Relaxed surfaces of Nb5Ni4P4 (I4/m)

Miller indices refer to the conventional cell with roughly a = 9.9 Å, c = 3.5 Å. A slab's termination, or an adsorbate's site, needn't be the most stable one. Unless it was free, the lattice is the bulk crystal's, which may come from another functional.

A (321) slab with O added as an adsorbate (Nb40Ni32OP32), relaxed in r2SCAN with the first 53 atoms held:
105
Lattice="11.24 0 0 2.7413 14.214 0 0 0 23.4478" pbc="T T F"
Nb 0.142 0.016 6.355
P 3.589 2.378 6.804
P 5.478 5.749 6.777
P 4.979 9.456 6.79
P 6.848 12.856 6.775
Ni 5.431 3.517 7.241
Ni 7.544 5.048 7.217
Nb 9.845 6.802 7.201
Ni 6.821 10.627 7.231
Ni 8.925 12.199 7.227
Nb 11.231 13.847 7.191
Ni 7.769 2.379 7.345
P 9.866 1.75 7.366
Nb 1.115 2.496 7.39
Ni 9.852 3.973 7.395
Nb 3.1 4.92 7.396
P 11.297 8.843 7.373
Ni 9.175 9.501 7.363
Nb 2.504 9.638 7.38
Ni 11.205 11.095 7.376
Nb 4.456 12.039 7.378
P 13.134 12.13 7.39
P 11.766 5.063 7.455
Nb 5.498 0.712 7.61
Nb 6.902 7.809 7.601
Nb 2.762 0.357 8.254
Nb 4.172 7.458 8.265
Nb 12.535 7.096 8.871
P 6.364 2.693 9.022
P 8.236 6.06 8.986
P 7.742 9.809 9.011
P 9.591 13.191 9.013
Nb 13.886 14.212 9.004
Nb 3.81 2.844 9.398
Ni 8.204 3.861 9.414
Ni 1.345 4.283 9.434
Nb 5.758 5.286 9.399
Ni 10.31 5.363 9.388
Nb 5.177 9.942 9.384
Ni 9.574 10.985 9.407
Ni 2.712 11.395 9.413
Nb 7.122 12.401 9.412
Ni 11.683 12.487 9.384
Ni 10.478 2.611 9.469
Ni 11.86 9.75 9.451
Nb 8.308 0.989 9.693
Nb 9.686 8.09 9.673
P 1.327 2.02 9.818
P 3.204 5.476 9.756
P 2.717 9.132 9.772
P 4.572 12.573 9.766
Nb 5.476 0.68 10.484
Nb 6.86 7.781 10.464
P 9.134 2.989 11.195
P 10.986 6.434 11.174
Nb 4.029 7.473 11.238
P 10.504 10.104 11.189
P 12.363 13.546 11.173
Nb 2.649 0.37 11.278
Nb 6.572 3.169 11.547
Ni 10.992 4.19 11.533
Ni 4.127 4.602 11.529
Nb 8.525 5.607 11.545
Ni 1.825 5.829 11.471
Nb 7.952 10.278 11.532
Ni 12.357 11.289 11.532
Ni 5.504 11.69 11.54
Ni 3.219 12.928 11.494
Ni 2.024 3.094 11.559
Ni 3.381 10.177 11.569
Nb 9.905 12.729 11.565
P 5.974 5.766 11.914
Nb 12.403 8.457 11.915
P 5.471 9.482 11.938
P 7.338 12.864 11.936
P 4.098 2.4 11.959
Nb 11.039 1.373 12.082
Nb 8.165 1.001 12.682
Nb 9.577 8.102 12.699
Nb 5.435 0.65 13.346
Nb 6.839 7.755 13.333
P 2.542 6.747 13.428
P 11.809 3.404 13.513
Ni 2.487 4.507 13.525
P 13.186 10.558 13.549
Nb 9.233 3.542 13.562
Ni 4.595 6.076 13.597
Nb 10.634 10.632 13.592
Ni 3.888 11.591 13.559
Nb 12.586 13.044 13.569
Ni 5.909 13.178 13.585
P 3.788 13.841 13.568
Nb 2.489 1.672 13.748
Ni 4.793 3.414 13.723
Ni 6.879 4.926 13.698
Ni 6.157 10.479 13.721
Ni 8.265 12.047 13.718
Nb 11.216 5.952 13.764
Nb 3.833 8.867 13.805
P 8.695 6.073 14.1
P 6.854 2.7 14.169
P 8.236 9.82 14.165
P 10.109 13.214 14.155
Nb 12.24 8.391 14.668
O 11.529 6.796 15.496
